Relaxed structures from a DFT study of Br in place of one Ti atom 4.0 Å below the Al-terminated Al3Ti(110) surface

They can include metastable forms, forms that only their symmetry keeps from distorting, and reference structures, such as a clean host or a free molecule. Many lattices were held, and may come from another functional. Learned potentials proposed many of the starting structures, and made any amorphous part.

A slab (42 Al, 1 Br and 11 Ti atoms), relaxed in rev-vdW-DF2 with the first 18 atoms held:
54
Lattice="9.1961 0 0 -4.0263 7.6053 0 0 0 24.3" pbc="T T F"
Al 4.598 0 5.5
Al 6.992 1.268 5.5
Al 0.191 2.535 5.5
Al 2.585 3.803 5.5
Al 4.979 5.07 5.5
Al -1.823 6.338 5.5
Ti 0 0 6.854
Al 2.394 1.268 6.854
Ti 4.789 2.535 6.854
Al -2.013 3.803 6.854
Ti 0.381 5.07 6.854
Al 2.776 6.338 6.854
Al 4.598 0 8.209
Al 6.992 1.268 8.209
Al 0.191 2.535 8.209
Al 2.585 3.803 8.209
Al 4.979 5.07 8.209
Al -1.823 6.338 8.209
Ti 2.39 1.265 9.62
Al 4.789 2.534 9.574
Ti -2.009 3.805 9.62
Al 0.387 5.073 9.562
Al 5.164 7.603 9.562
Ti 2.775 6.339 9.669
Al 6.992 1.263 10.937
Al 0.192 2.538 10.924
Al 2.587 3.809 10.933
Al 4.973 5.073 10.933
Al -1.826 6.338 10.924
Al 0.575 7.603 10.937
Ti 0.001 0.006 12.249
Ti 0.376 5.073 12.249
Al 2.396 1.259 12.3
Ti 4.783 2.545 12.299
Al -2.007 3.796 12.3
Al 2.769 6.35 12.483
Al 4.565 0.002 13.649
Al 7.009 1.297 13.648
Al 0.206 2.539 13.622
Al 2.584 3.789 13.637
Al 4.992 5.063 13.637
Al -1.834 6.327 13.623
Ti 2.375 1.232 14.985
Ti -1.974 3.798 14.986
Al 4.763 2.582 15.138
Al 0.527 5.084 15.116
Al 5.077 7.491 15.116
Al 0.116 2.44 16.25
Al -1.703 6.345 16.251
Al 4.578 0.127 16.402
Al 6.896 1.353 16.401
Al 2.488 3.556 16.379
Al 5.237 5.01 16.379
Br 3.619 4.743 18.283

A slab (42 Al, 1 Br and 11 Ti atoms), relaxed in rev-vdW-DF2 with the first 18 atoms held:
54
Lattice="9.1961 0 0 -4.0263 7.6053 0 0 0 24.3" pbc="T T F"
Al 4.598 0 5.5
Al 6.992 1.268 5.5
Al 0.191 2.535 5.5
Al 2.585 3.803 5.5
Al 4.979 5.07 5.5
Al -1.823 6.338 5.5
Ti 0 0 6.854
Al 2.394 1.268 6.854
Ti 4.789 2.535 6.854
Al -2.013 3.803 6.854
Ti 0.381 5.07 6.854
Al 2.776 6.338 6.854
Al 4.598 0 8.209
Al 6.992 1.268 8.209
Al 0.191 2.535 8.209
Al 2.585 3.803 8.209
Al 4.979 5.07 8.209
Al -1.823 6.338 8.209
Al 0.003 0.004 9.559
Ti 2.4 1.271 9.632
Ti 7.177 3.799 9.633
Al 0.376 5.07 9.56
Ti 2.775 6.337 9.631
Al 4.788 2.536 9.713
Al 7.014 1.271 10.91
Al 0.19 2.535 10.938
Al 2.562 3.799 10.909
Al 4.995 5.088 10.908
Al -1.823 6.339 10.938
Al 0.556 7.589 10.91
Al 2.412 1.28 12.32
Al 7.165 3.796 12.319
Ti 0.391 5.075 12.267
Al 2.776 6.334 12.29
Ti 5.16 7.6 12.266
Al 0.188 2.535 13.649
Al -1.823 6.338 13.649
Al 7.169 1.144 13.721
Al 2.407 3.922 13.722
Al 4.979 5.285 13.722
Al 0.572 7.39 13.721
Br 4.792 2.538 13.751
Ti 2.775 6.337 15.014
Ti 2.513 1.328 15.128
Ti 7.064 3.738 15.128
Al 0.093 0.049 15.202
Al 0.287 5.02 15.203
Al 0.19 2.534 16.343
Al -1.824 6.337 16.343
Al 7.069 1.148 16.376
Al 4.788 2.534 16.401
Al 2.508 3.919 16.375
Al 4.924 5.199 16.376
Al 0.626 7.473 16.375
